Relaxed crystal structures

CoGa2 (Fddd), relaxed in r2SCAN+rVV10:
{"group": "Fddd", "origin": 1, "cell": {"a": 8.075, "b": 4.579, "c": 8.48}, "sites": [["Co", "8a", 0, 0, 0], ["Ga", "16e", 0.328, 0, 0]]}

FeNiGa4 (P4/mmm), relaxed in r2SCAN+rVV10:
{"group": "P4/mmm", "cell": {"a": 4.09, "c": 5.357}, "sites": [["Fe", "1a", 0, 0, 0], ["Ni", "1b", 0, 0, 0.5], ["Ga", "4i", 0, 0.5, 0.2493]]}

VCoGa2 (Fm-3m), relaxed in r2SCAN+rVV10:
{"group": "Fm-3m", "cell": {"a": 5.904}, "sites": [["V", "4a", 0, 0, 0], ["Co", "4b", 0.5, 0.5, 0.5], ["Ga", "8c", 0.25, 0.25, 0.25]]}

FeGaSi (Pmmm), relaxed in r2SCAN+rVV10:
{"group": "Pmmm", "cell": {"a": 3.844, "b": 4.144, "c": 2.643}, "sites": [["Fe", "1a", 0, 0, 0], ["Si", "1d", 0.5, 0, 0.5], ["Ga", "1g", 0, 0.5, 0.5]]}

Co3CuGa4 (Im-3m), relaxed in r2SCAN+D3:
{"group": "Im-3m", "cell": {"a": 5.74}, "sites": [["Cu", "2a", 0, 0, 0], ["Co", "6b", 0, 0.5, 0.5], ["Ga", "8c", 0.25, 0.25, 0.25]]}

Co3CuGa4 (Im-3m), relaxed in r2SCAN+rVV10:
{"group": "Im-3m", "cell": {"a": 5.752}, "sites": [["Cu", "2a", 0, 0, 0], ["Co", "6b", 0, 0.5, 0.5], ["Ga", "8c", 0.25, 0.25, 0.25]]}

LiCo3Ga4 (Im-3m), relaxed in r2SCAN+rVV10:
{"group": "Im-3m", "cell": {"a": 5.742}, "sites": [["Li", "2a", 0, 0, 0], ["Co", "6b", 0, 0.5, 0.5], ["Ga", "8c", 0.25, 0.25, 0.25]]}

Co3Zn2Ga3 (C2/m), relaxed in r2SCAN+rVV10:
{"group": "C2/m", "cell": {"a": 5.604, "b": 8.378, "c": 4.972, "beta": 123.52}, "sites": [["Co", "2a", 0, 0, 0], ["Co", "4f", 0.25, 0.25, 0.5], ["Zn", "2b", 0, 0.5, 0], ["Zn", "2d", 0, 0.5, 0.5], ["Ga", "2c", 0, 0, 0.5], ["Ga", "4e", 0.25, 0.25, 0]]}

Co3CuGa4 (P4/mmm), relaxed in r2SCAN+rVV10:
{"group": "P4/mmm", "cell": {"a": 2.864, "c": 11.6}, "sites": [["Cu", "1a", 0, 0, 0], ["Co", "2g", 0, 0, 0.2562], ["Co", "1b", 0, 0, 0.5], ["Ga", "2h", 0.5, 0.5, 0.1364], ["Ga", "2h", 0.5, 0.5, 0.3782]]}

Co3CuGa4 (R3), relaxed in r2SCAN+rVV10:
{"group": "R3", "cell": {"a": 6.533, "c": 8.021}, "sites": [["Cu", "3a", 0, 0, 0.14], ["Co", "9b", 0.3552, 0.4188, 0.2838], ["Ga", "3a", 0, 0, 0.8323], ["Ga", "9b", 0.9659, 0.2327, 0.3921]]}
